Relaxed surfaces of SbVO5 (Pnma)

Miller indices refer to the conventional cell with roughly a = 7.4 Å, b = 6.8 Å, c = 7.9 Å. A slab's termination, or an adsorbate's site, needn't be the most stable one. Unless it was free, the lattice is the bulk crystal's, which may come from another functional.

A (010) slab with H2O added as an adsorbate (2 H, 41 O, 8 Sb and 8 V atoms), relaxed in r2SCAN+U with the first 16 atoms held:
59
Lattice="7.3235 0 0 0 7.8851 0 0 0 27.4955" pbc="T T F"
O 0.831 1.909 6.029
O 4.474 2.064 6.013
O 5.932 4.11 7.078
O 2.277 7.739 7.073
V 0.894 0.957 7.274
V 4.55 3.005 7.266
O 3.159 4.111 7.265
O 0.891 5.341 7.286
O 4.555 6.506 7.31
O 6.828 7.736 7.26
Sb 2.717 5.95 7.601
Sb 6.382 5.898 7.602
O 0.943 1.928 8.749
O 4.587 2.017 8.73
O 6.363 5.789 9.525
O 2.672 6.061 9.525
Sb 0.927 1.949 10.683
Sb 4.586 2.01 10.674
O 6.429 2.565 10.746
O 4.087 3.964 10.741
O 5.072 0.068 10.778
O 2.768 1.386 10.758
O 1.415 3.896 10.818
O 0.422 7.874 10.819
V 2.725 4.96 10.878
V 6.371 6.884 10.884
O 2.806 5.855 12.313
O 6.306 5.971 12.309
O 0.93 1.931 12.692
O 4.582 2.054 12.693
V 0.932 1.005 14.106
O 0.891 5.333 14.139
O 6.891 0.006 14.194
V 4.602 2.929 14.151
O 5.911 3.997 14.215
O 2.247 7.835 14.177
O 3.234 3.932 14.267
Sb 2.728 5.886 14.324
Sb 6.394 5.934 14.32
O 4.552 6.496 14.362
O 4.665 1.85 15.512
O 0.953 2.109 15.463
O 2.587 5.913 16.263
O 6.493 5.948 16.26
Sb 0.95 2.008 17.376
Sb 4.604 1.979 17.458
O 4.162 3.861 17.564
O 2.763 1.399 17.658
O 6.455 2.567 17.724
V 2.753 4.914 17.705
V 6.449 6.938 17.716
O 5.054 0.132 17.835
O 0.491 0.181 17.797
O 1.41 3.776 17.973
O 2.895 5.831 18.981
O 6.46 6.013 18.999
O 4.588 2.132 19.707
H 5.275 2.775 19.943
H 4.872 1.27 20.045

A (010) slab with H2O added as an adsorbate (2 H, 41 O, 8 Sb and 8 V atoms), relaxed in r2SCAN+U with the first 16 atoms held:
59
Lattice="7.3235 0 0 0 7.8851 0 0 0 27.4955" pbc="T T F"
O 0.831 1.909 6.029
O 4.474 2.064 6.013
O 5.932 4.11 7.078
O 2.277 7.739 7.073
V 0.894 0.957 7.274
V 4.55 3.005 7.266
O 3.159 4.111 7.265
O 0.891 5.341 7.286
O 4.555 6.506 7.31
O 6.828 7.736 7.26
Sb 2.717 5.95 7.601
Sb 6.382 5.898 7.602
O 0.943 1.928 8.749
O 4.587 2.017 8.73
O 6.363 5.789 9.525
O 2.672 6.061 9.525
Sb 0.926 1.954 10.684
Sb 4.588 2.013 10.685
O 6.43 2.573 10.74
O 4.103 3.967 10.724
O 5.06 0.072 10.752
O 2.766 1.399 10.774
O 1.427 3.903 10.833
O 0.414 7.875 10.827
V 2.743 4.958 10.869
V 6.359 6.891 10.874
O 2.874 5.883 12.286
O 6.245 5.97 12.29
O 0.907 1.938 12.686
O 4.598 2.043 12.719
O 0.897 5.336 14.024
V 0.926 1.009 14.098
O 2.252 7.848 14.139
V 4.611 2.913 14.192
O 5.922 3.989 14.218
O 6.894 7.877 14.187
O 3.244 3.934 14.262
Sb 2.73 5.89 14.271
Sb 6.404 5.918 14.281
O 4.562 6.473 14.44
O 0.924 2.127 15.438
O 4.719 1.868 15.578
O 6.575 5.931 16.232
O 2.466 5.972 16.192
O 4.169 4 17.218
Sb 0.973 2.078 17.359
O 2.759 1.403 17.49
Sb 4.587 2.107 17.559
V 2.8 4.994 17.598
O 6.485 2.578 17.705
V 6.538 6.9 17.674
O 4.964 0.035 17.769
O 0.447 0.24 17.777
O 1.492 3.834 17.977
H 4.197 7.463 18.2
O 3.164 6.017 18.775
O 6.585 5.951 18.922
O 4.392 2.253 19.471
H 5.121 2.777 19.827

A (010) slab with NH3 added as an adsorbate (3 H, 1 N, 40 O, 8 Sb and 8 V atoms), relaxed in r2SCAN+U with the first 16 atoms held:
60
Lattice="7.3235 0 0 0 7.8851 0 0 0 27.4955" pbc="T T F"
O 0.831 1.909 6.029
O 4.474 2.064 6.013
O 5.932 4.11 7.078
O 2.277 7.739 7.073
V 0.894 0.957 7.274
V 4.55 3.005 7.266
O 3.159 4.111 7.265
O 0.891 5.341 7.286
O 4.555 6.506 7.31
O 6.828 7.736 7.26
Sb 2.717 5.95 7.601
Sb 6.382 5.898 7.602
O 0.943 1.928 8.749
O 4.587 2.017 8.73
O 6.363 5.789 9.525
O 2.672 6.061 9.525
Sb 0.927 1.952 10.682
Sb 4.587 2.009 10.673
O 6.43 2.568 10.741
O 4.099 3.964 10.73
O 5.066 0.066 10.766
O 2.766 1.392 10.766
O 1.423 3.899 10.829
O 0.417 7.874 10.826
V 2.737 4.959 10.876
V 6.366 6.884 10.886
O 2.845 5.861 12.306
O 6.284 5.98 12.317
O 0.916 1.935 12.689
O 4.592 2.05 12.694
V 0.946 1 14.096
O 0.898 5.33 14.094
O 2.263 7.834 14.135
O 6.906 0.003 14.213
V 4.604 2.924 14.152
O 5.919 3.986 14.233
O 3.238 3.934 14.256
Sb 2.732 5.885 14.311
Sb 6.405 5.924 14.325
O 4.562 6.482 14.411
O 4.647 1.825 15.499
O 1.012 2.1 15.456
O 2.539 5.952 16.246
O 6.551 5.944 16.262
Sb 0.969 2 17.367
O 4.143 3.87 17.392
Sb 4.622 1.978 17.451
O 2.777 1.404 17.706
O 6.476 2.576 17.664
V 2.762 4.917 17.655
V 6.47 6.932 17.717
O 5.083 0.121 17.784
O 0.503 0.19 17.85
O 1.442 3.762 17.993
O 2.98 5.783 18.963
O 6.445 5.997 18.997
N 4.645 2.272 19.655
H 5.212 3.096 19.84
H 3.705 2.405 20.012
H 5.055 1.453 20.094

A (010) slab with NH3 added as an adsorbate (3 H, 1 N, 40 O, 8 Sb and 8 V atoms), relaxed in r2SCAN+U with the first 16 atoms held:
60
Lattice="7.3235 0 0 0 7.8851 0 0 0 27.4955" pbc="T T F"
O 0.831 1.909 6.029
O 4.474 2.064 6.013
O 5.932 4.11 7.078
O 2.277 7.739 7.073
V 0.894 0.957 7.274
V 4.55 3.005 7.266
O 3.159 4.111 7.265
O 0.891 5.341 7.286
O 4.555 6.506 7.31
O 6.828 7.736 7.26
Sb 2.717 5.95 7.601
Sb 6.382 5.898 7.602
O 0.943 1.928 8.749
O 4.587 2.017 8.73
O 6.363 5.789 9.525
O 2.672 6.061 9.525
Sb 0.925 1.957 10.682
Sb 4.588 2.011 10.689
O 6.429 2.574 10.738
O 4.106 3.964 10.72
O 5.062 0.07 10.759
O 2.766 1.399 10.779
O 1.427 3.903 10.835
O 0.417 7.877 10.821
V 2.746 4.956 10.866
V 6.364 6.89 10.875
O 2.89 5.887 12.275
O 6.265 5.977 12.297
O 0.892 1.937 12.682
O 4.599 2.043 12.729
O 0.917 5.338 14.02
V 0.955 1.011 14.092
O 2.284 7.857 14.088
V 4.61 2.917 14.204
O 5.934 3.979 14.233
O 6.927 7.878 14.236
O 3.259 3.954 14.252
Sb 2.75 5.905 14.26
Sb 6.425 5.91 14.289
O 4.586 6.48 14.43
O 1.041 2.142 15.42
O 4.645 1.899 15.616
O 6.587 5.899 16.238
O 2.482 6.026 16.175
Sb 0.981 2.115 17.337
O 4.159 4.042 17.269
Sb 4.604 2.141 17.605
O 6.5 2.638 17.595
V 2.786 5.045 17.591
V 6.529 6.921 17.646
O 4.947 0.038 17.683
O 0.426 0.273 17.706
O 2.746 1.458 17.675
O 1.484 3.885 17.964
H 4.175 7.474 18.114
O 3.12 6.069 18.781
O 6.58 6.015 18.927
N 4.678 2.184 19.605
H 5.239 2.98 19.899
H 3.741 2.294 19.981

A (010) slab with NH3 added as an adsorbate (3 H, 1 N, 40 O, 8 Sb and 8 V atoms), relaxed in r2SCAN+U with the first 16 atoms held:
60
Lattice="7.3235 0 0 0 7.8851 0 0 0 27.4955" pbc="T T F"
O 0.831 1.909 6.029
O 4.474 2.064 6.013
O 5.932 4.11 7.078
O 2.277 7.739 7.073
V 0.894 0.957 7.274
V 4.55 3.005 7.266
O 3.159 4.111 7.265
O 0.891 5.341 7.286
O 4.555 6.506 7.31
O 6.828 7.736 7.26
Sb 2.717 5.95 7.601
Sb 6.382 5.898 7.602
O 0.943 1.928 8.749
O 4.587 2.017 8.73
O 6.363 5.789 9.525
O 2.672 6.061 9.525
Sb 0.927 1.951 10.682
Sb 4.587 2.01 10.672
O 6.43 2.566 10.743
O 4.098 3.965 10.726
O 5.066 0.067 10.769
O 2.767 1.391 10.764
O 1.424 3.898 10.825
O 0.416 7.873 10.83
V 2.737 4.958 10.875
V 6.365 6.882 10.887
O 2.841 5.852 12.311
O 6.278 5.976 12.315
O 0.922 1.938 12.689
O 4.586 2.06 12.692
V 0.942 0.998 14.092
O 0.891 5.328 14.098
O 2.257 7.828 14.135
O 6.899 0.005 14.197
V 4.6 2.922 14.156
O 5.912 3.989 14.24
O 3.231 3.928 14.271
Sb 2.726 5.88 14.316
Sb 6.399 5.927 14.324
O 4.555 6.479 14.414
O 4.656 1.809 15.49
O 1.005 2.091 15.457
O 2.528 5.95 16.252
O 6.551 5.968 16.261
O 4.143 3.865 17.345
Sb 0.975 1.992 17.368
Sb 4.628 1.974 17.442
O 6.481 2.576 17.644
O 2.785 1.391 17.684
V 2.77 4.907 17.651
V 6.477 6.934 17.729
O 5.09 0.124 17.807
O 0.512 0.189 17.875
O 1.459 3.747 18.008
O 3.018 5.752 18.967
O 6.456 5.985 18.998
N 4.625 2.354 19.637
H 5.214 3.171 19.785
H 3.685 2.551 19.962
H 4.995 1.554 20.14

A (010) slab (40 O, 8 Sb and 8 V atoms), relaxed in r2SCAN+U with the first 16 atoms held:
56
Lattice="7.3235 0 0 0 7.8851 0 0 0 27.4955" pbc="T T F"
O 0.831 1.909 6.029
O 4.474 2.064 6.013
O 5.932 4.11 7.078
O 2.277 7.739 7.073
V 0.894 0.957 7.274
V 4.55 3.005 7.266
O 3.159 4.111 7.265
O 0.891 5.341 7.286
O 4.555 6.506 7.31
O 6.828 7.736 7.26
Sb 2.717 5.95 7.601
Sb 6.382 5.898 7.602
O 0.943 1.928 8.749
O 4.587 2.017 8.73
O 6.363 5.789 9.525
O 2.672 6.061 9.525
Sb 0.927 1.95 10.685
Sb 4.587 2.01 10.667
O 6.429 2.566 10.745
O 5.073 0.065 10.781
O 2.768 1.392 10.763
O 1.413 3.896 10.811
O 4.087 3.968 10.761
O 0.424 7.877 10.811
V 2.719 4.961 10.881
V 6.377 6.884 10.886
O 2.753 5.862 12.315
O 6.343 5.979 12.317
O 0.928 1.928 12.699
O 4.593 2.046 12.681
V 0.927 1.015 14.126
V 4.592 2.938 14.12
O 6.881 0.022 14.215
O 3.221 3.929 14.222
O 5.897 4.004 14.219
O 0.878 5.334 14.208
O 2.232 7.833 14.205
Sb 2.718 5.887 14.329
Sb 6.382 5.948 14.331
O 4.539 6.505 14.294
O 4.617 1.828 15.467
O 0.961 2.102 15.493
O 2.673 5.865 16.265
O 6.41 5.967 16.267
Sb 4.589 1.941 17.391
Sb 0.928 1.994 17.417
O 2.757 1.385 17.702
O 6.411 2.553 17.695
O 4.142 3.785 17.706
V 2.749 4.885 17.733
V 6.423 6.938 17.744
O 0.485 0.165 17.795
O 5.034 0.15 17.911
O 1.373 3.775 17.959
O 2.845 5.831 18.981
O 6.464 5.984 18.988
